Relaxed structures from a DFT study of N on O's site next to N on O's site in Ga2O3 (C2/m); at a 3-fold site of O

They can include metastable forms, forms that only their symmetry keeps from distorting, and reference structures, such as a clean host or a free molecule. Many lattices were held, and may come from another functional. Learned potentials proposed many of the starting structures, and made any amorphous part.

A supercell with the defect (32 Ga, 2 N and 46 O atoms), relaxed in r2SCAN:
80
Lattice="-7.5171 -1.5199 5.6388 -6.1283 7.5996 -0.0022 -4.7395 -7.5996 -5.6432" pbc="T T T"
O -8.813 -3.014 -5.281
Ga -6.92 -6.062 -4.581
Ga -6.941 -3.019 -4.575
O -5.017 -6.074 -4.297
O -11.153 -1.52 -4.272
Ga -4.04 -4.544 -3.993
Ga -10.168 -3.051 -3.996
Ga -10.162 0.002 -3.987
O -7.285 -7.597 -3.436
O -7.281 -4.539 -3.426
O -7.257 -1.488 -3.383
O -9.739 -6.112 -2.264
O -9.715 -3.06 -2.222
O -3.616 -1.487 -2.183
O -9.712 -0.003 -2.212
O -9.715 3.058 -2.222
Ga -6.828 -4.549 -1.651
Ga -12.956 -3.056 -1.655
Ga -12.963 -0.002 -1.663
Ga -6.824 -1.507 -1.593
Ga -6.815 1.521 -1.593
O -11.958 -4.573 -1.376
O -5.831 -3.04 -1.35
O -11.979 -1.526 -1.351
O -11.972 1.52 -1.378
O -5.807 3.053 -1.377
Ga -10.05 -7.606 -1.063
Ga -10.055 -4.58 -1.072
Ga -10.077 -1.537 -1.067
Ga -10.073 1.533 -1.067
Ga -3.914 -3.037 -1.038
Ga -3.924 0.006 -0.975
N -5.941 0.003 -0.752
O -8.183 -4.586 -0.366
O -8.244 -1.597 -0.384
O -14.298 -0.004 -0.352
O -2.025 0.003 -0.351
O -8.238 1.587 -0.388
O -8.149 4.551 -0.365
O -14.296 -3.019 -0.349
O -10.217 -6.101 0.341
O -16.343 -1.516 0.342
O -10.232 -0.003 0.346
O -10.248 -3.063 0.355
O -4.019 -1.587 0.384
O -4.013 1.597 0.38
O -10.236 3.048 0.358
N -6.316 -0.003 0.748
Ga -8.36 -3.051 1.033
Ga -8.333 -0.006 0.971
Ga -8.342 3.037 1.034
Ga -14.463 -1.513 1.055
Ga -14.464 1.51 1.059
Ga -8.312 6.066 1.061
O -6.426 3.04 1.346
O -12.555 -4.547 1.367
O -6.449 -3.053 1.373
O -12.566 -1.508 1.442
O -12.556 1.522 1.375
Ga -5.442 -1.52 1.589
Ga -5.433 1.507 1.589
Ga -11.561 -3.033 1.672
Ga -11.546 0.009 1.668
Ga -11.563 3.046 1.662
O -8.719 -4.565 2.204
O -8.655 -1.503 2.181
O -8.641 1.487 2.179
O -8.67 4.542 2.216
O -14.78 -0.016 2.255
O -11.055 3.045 3.43
O -11.121 6.095 3.377
O -11.119 -0.017 3.453
Ga -8.227 -1.529 3.967
Ga -8.213 1.512 3.963
Ga -14.34 3.034 3.97
O -7.207 -0.012 4.192
O -13.346 4.558 4.256
Ga -11.414 1.531 4.601
Ga -11.438 4.569 4.574
O -9.526 1.543 5.279

A supercell with the defect (32 Ga, 2 N and 46 O atoms), relaxed in HSE06:
80
Lattice="-7.5171 -1.5199 5.6388 -6.1283 7.5996 -0.0022 -4.7395 -7.5996 -5.6432" pbc="T T T"
O -8.809 -3.012 -5.27
Ga -6.919 -6.063 -4.579
Ga -6.939 -3.02 -4.574
O -5.016 -6.075 -4.296
O -11.149 -1.52 -4.278
Ga -4.047 -4.546 -3.995
Ga -10.173 -3.049 -3.998
Ga -10.169 0.001 -3.99
O -7.263 -7.597 -3.433
O -7.259 -4.54 -3.425
O -7.227 -1.486 -3.379
O -9.769 -6.113 -2.268
O -9.738 -3.06 -2.223
O -3.647 -1.488 -2.186
O -9.733 -0.002 -2.215
O -9.739 3.058 -2.224
Ga -12.949 -3.053 -1.652
Ga -12.956 -0.001 -1.66
Ga -6.823 -4.551 -1.649
Ga -6.818 -1.51 -1.587
Ga -6.81 1.521 -1.587
O -11.963 -4.57 -1.368
O -11.98 -1.525 -1.353
O -11.975 1.52 -1.373
O -5.814 3.054 -1.37
O -5.837 -3.043 -1.343
Ga -10.054 -7.606 -1.064
Ga -10.057 -4.579 -1.073
Ga -10.077 -1.536 -1.069
Ga -10.073 1.533 -1.069
Ga -3.919 -3.038 -1.038
Ga -3.929 0.005 -0.979
N -5.946 0.002 -0.74
O -8.187 -4.587 -0.378
O -14.299 -3.018 -0.361
O -8.246 -1.597 -0.393
O -14.302 -0.004 -0.364
O -2.031 0.002 -0.363
O -8.24 1.588 -0.396
O -8.153 4.552 -0.376
O -10.214 -6.101 0.353
O -10.244 -3.062 0.369
O -4.017 -1.588 0.393
O -16.34 -1.516 0.353
O -10.226 -0.002 0.358
O -4.011 1.597 0.388
O -10.232 3.048 0.37
N -6.31 -0.002 0.736
Ga -8.357 -3.049 1.035
Ga -8.328 -0.005 0.974
Ga -8.338 3.038 1.034
Ga -14.459 -1.514 1.056
Ga -14.461 1.51 1.062
Ga -8.312 6.067 1.063
O -6.419 3.043 1.34
O -12.551 -4.549 1.361
O -6.443 -3.054 1.365
O -12.557 -1.51 1.418
O -12.55 1.521 1.369
Ga -5.447 -1.521 1.583
Ga -5.438 1.51 1.583
Ga -11.569 -3.035 1.667
Ga -11.553 0.007 1.663
Ga -11.569 3.045 1.658
O -8.69 -4.565 2.207
O -8.626 -1.501 2.184
O -8.61 1.487 2.182
O -8.646 4.542 2.218
O -14.75 -0.019 2.259
O -11.149 -0.019 3.449
O -11.083 3.045 3.428
O -11.15 6.098 3.374
Ga -8.221 -1.527 3.971
Ga -8.205 1.515 3.967
Ga -14.333 3.035 3.974
O -7.216 -0.011 4.215
O -13.352 4.559 4.262
Ga -11.417 1.529 4.599
Ga -11.441 4.57 4.571
O -9.53 1.543 5.266

A supercell with the defect (32 Ga, 2 N and 46 O atoms), relaxed in PBEsol:
80
Lattice="-7.5171 -1.5199 5.6388 -6.1283 7.5996 -0.0022 -4.7395 -7.5996 -5.6432" pbc="T T T"
O -8.813 -3.013 -5.281
Ga -6.92 -6.063 -4.578
Ga -6.94 -3.02 -4.573
O -5.015 -6.074 -4.3
O -11.152 -1.521 -4.27
Ga -4.041 -4.545 -3.992
Ga -10.169 -3.051 -3.995
Ga -10.164 0.001 -3.986
O -7.29 -7.597 -3.435
O -7.287 -4.54 -3.426
O -7.258 -1.487 -3.382
O -9.738 -6.113 -2.266
O -9.709 -3.06 -2.222
O -3.612 -1.488 -2.184
O -9.706 -0.002 -2.213
O -9.71 3.057 -2.223
Ga -6.827 -4.549 -1.653
Ga -12.955 -3.055 -1.656
Ga -12.961 -0.001 -1.663
Ga -6.82 -1.505 -1.593
Ga -6.812 1.519 -1.594
O -11.961 -4.572 -1.375
O -11.973 1.521 -1.38
O -5.809 3.053 -1.379
O -5.833 -3.04 -1.35
O -11.981 -1.525 -1.348
Ga -10.052 -7.606 -1.065
Ga -10.056 -4.58 -1.075
Ga -10.076 -1.537 -1.07
Ga -10.072 1.533 -1.069
Ga -3.916 -3.038 -1.04
Ga -3.93 0.006 -0.981
N -5.945 0.003 -0.74
O -8.183 -4.587 -0.366
O -8.242 -1.597 -0.384
O -14.298 -0.004 -0.352
O -2.028 0.002 -0.35
O -8.236 1.588 -0.388
O -8.149 4.552 -0.364
O -14.296 -3.018 -0.35
O -10.217 -6.101 0.341
O -16.344 -1.516 0.342
O -10.229 -0.002 0.346
O -10.248 -3.063 0.355
O -4.021 -1.588 0.384
O -4.015 1.597 0.38
O -10.236 3.048 0.358
N -6.312 -0.003 0.735
Ga -8.359 -3.051 1.036
Ga -8.327 -0.006 0.976
Ga -8.341 3.038 1.036
Ga -14.461 -1.513 1.056
Ga -14.462 1.51 1.063
Ga -8.313 6.067 1.062
O -6.424 3.04 1.346
O -12.553 -4.548 1.366
O -6.448 -3.053 1.374
O -12.564 -1.508 1.446
O -12.552 1.521 1.375
Ga -5.444 -1.519 1.59
Ga -5.437 1.505 1.589
Ga -11.561 -3.034 1.671
Ga -11.544 0.009 1.668
Ga -11.564 3.046 1.663
O -8.723 -4.566 2.205
O -8.659 -1.504 2.181
O -8.645 1.487 2.18
O -8.676 4.543 2.216
O -14.782 -0.017 2.256
O -11.051 3.046 3.43
O -11.12 6.097 3.376
O -11.114 -0.016 3.453
Ga -8.23 -1.529 3.966
Ga -8.213 1.513 3.963
Ga -14.339 3.034 3.97
O -7.21 -0.012 4.188
O -13.35 4.558 4.258
Ga -11.415 1.531 4.599
Ga -11.44 4.57 4.57
O -9.526 1.543 5.28

A supercell with the defect (32 Ga, 2 N and 46 O atoms), relaxed in RPBE:
80
Lattice="-7.5171 -1.5199 5.6388 -6.1283 7.5996 -0.0022 -4.7395 -7.5996 -5.6432" pbc="T T T"
O -8.823 -3.012 -5.296
Ga -6.927 -6.062 -4.568
Ga -6.95 -3.018 -4.564
O -5.018 -6.074 -4.302
O -11.159 -1.523 -4.251
Ga -4.036 -4.542 -3.991
Ga -10.164 -3.056 -3.995
Ga -10.157 0.001 -3.985
O -7.336 -7.597 -3.428
O -7.334 -4.538 -3.418
O -7.314 -1.486 -3.377
O -9.682 -6.113 -2.27
O -9.661 -3.062 -2.23
O -3.554 -1.486 -2.188
O -9.66 -0.002 -2.22
O -9.663 3.057 -2.231
Ga -6.832 -4.544 -1.653
Ga -12.96 -3.058 -1.656
Ga -12.968 -0.001 -1.665
Ga -6.826 -1.5 -1.6
Ga -6.817 1.517 -1.599
O -11.953 -4.576 -1.39
O -5.823 -3.035 -1.365
O -11.966 1.523 -1.399
O -5.798 3.051 -1.398
O -11.978 -1.526 -1.346
Ga -10.043 -7.608 -1.072
Ga -10.047 -4.581 -1.083
Ga -10.069 -1.538 -1.08
Ga -10.066 1.532 -1.077
Ga -3.903 -3.037 -1.049
Ga -3.924 0.008 -0.986
N -5.941 0.004 -0.748
O -8.173 -4.587 -0.352
O -8.236 -1.6 -0.376
O -8.23 1.589 -0.379
O -8.136 4.551 -0.35
O -14.285 -3.017 -0.335
O -14.287 -0.004 -0.337
O -2.015 0.005 -0.336
O -10.228 -6.103 0.326
O -10.263 -3.064 0.34
O -16.355 -1.516 0.327
O -10.242 -0.005 0.331
O -10.249 3.049 0.344
O -4.026 -1.589 0.375
O -4.021 1.6 0.372
N -6.315 -0.004 0.744
Ga -8.371 -3.052 1.042
Ga -8.332 -0.008 0.981
Ga -8.354 3.037 1.045
Ga -14.471 -1.512 1.063
Ga -14.472 1.51 1.072
Ga -8.319 6.067 1.071
O -12.56 -4.544 1.382
O -6.458 -3.05 1.394
O -12.558 1.521 1.387
O -6.434 3.035 1.361
O -12.579 -1.504 1.502
Ga -5.44 -1.517 1.595
Ga -5.431 1.5 1.596
Ga -11.553 -3.03 1.677
Ga -11.533 0.011 1.674
Ga -11.559 3.048 1.666
O -8.775 -4.566 2.212
O -8.718 -1.505 2.184
O -8.703 1.485 2.183
O -8.722 4.543 2.225
O -14.837 -0.016 2.262
O -10.998 3.046 3.422
O -11.064 6.095 3.371
O -11.056 -0.015 3.45
Ga -8.241 -1.531 3.96
Ga -8.221 1.51 3.957
Ga -14.343 3.032 3.967
O -7.194 -0.016 4.132
O -13.344 4.559 4.246
Ga -11.402 1.532 4.592
Ga -11.43 4.57 4.561
O -9.511 1.544 5.295
